Relaxed structures from a DFT study of gaseous P(NH2)2; name: diamidophosphorus

They can include metastable forms and fragments. An ion may have rearranged or come apart. Learned potentials proposed many of the starting structures.

The neutral form of P(NH2)2 (4 H, 2 N and 1 P atoms, doublet), relaxed in ωB97X-D3(BJ):
7
pbc="F F F"
P -1.051 0.19 -0.131
N 0.336 0.915 -0.805
H 0.162 1.734 -1.369
H 1.008 0.295 -1.239
N -0.202 -0.939 0.822
H -0.775 -1.622 1.293
H 0.522 -0.571 1.428

The cation of P(NH2)2 (4 H, 2 N and 1 P atoms, charge +1, singlet), relaxed in ωB97X-D3(BJ):
7
pbc="F F F"
P 0.191 0.859 -0.51
N -1.237 0.287 -0.042
H -1.423 -0.57 0.467
H -2.067 0.824 -0.268
N 1.249 -0.234 0.011
H 2.233 -0.077 -0.176
H 1.055 -1.089 0.519

The anion of P(NH2)2 (4 H, 2 N and 1 P atoms, charge -1, singlet), relaxed in ωB97X-D3(BJ):
7
pbc="F F F"
P -0.338 1.171 -0.356
N -0.974 -0.382 -0.96
H -0.296 -0.962 -1.439
H -1.458 -0.942 -0.267
N 0.88 0.707 0.861
H 1.674 0.195 0.494
H 0.512 0.213 1.666
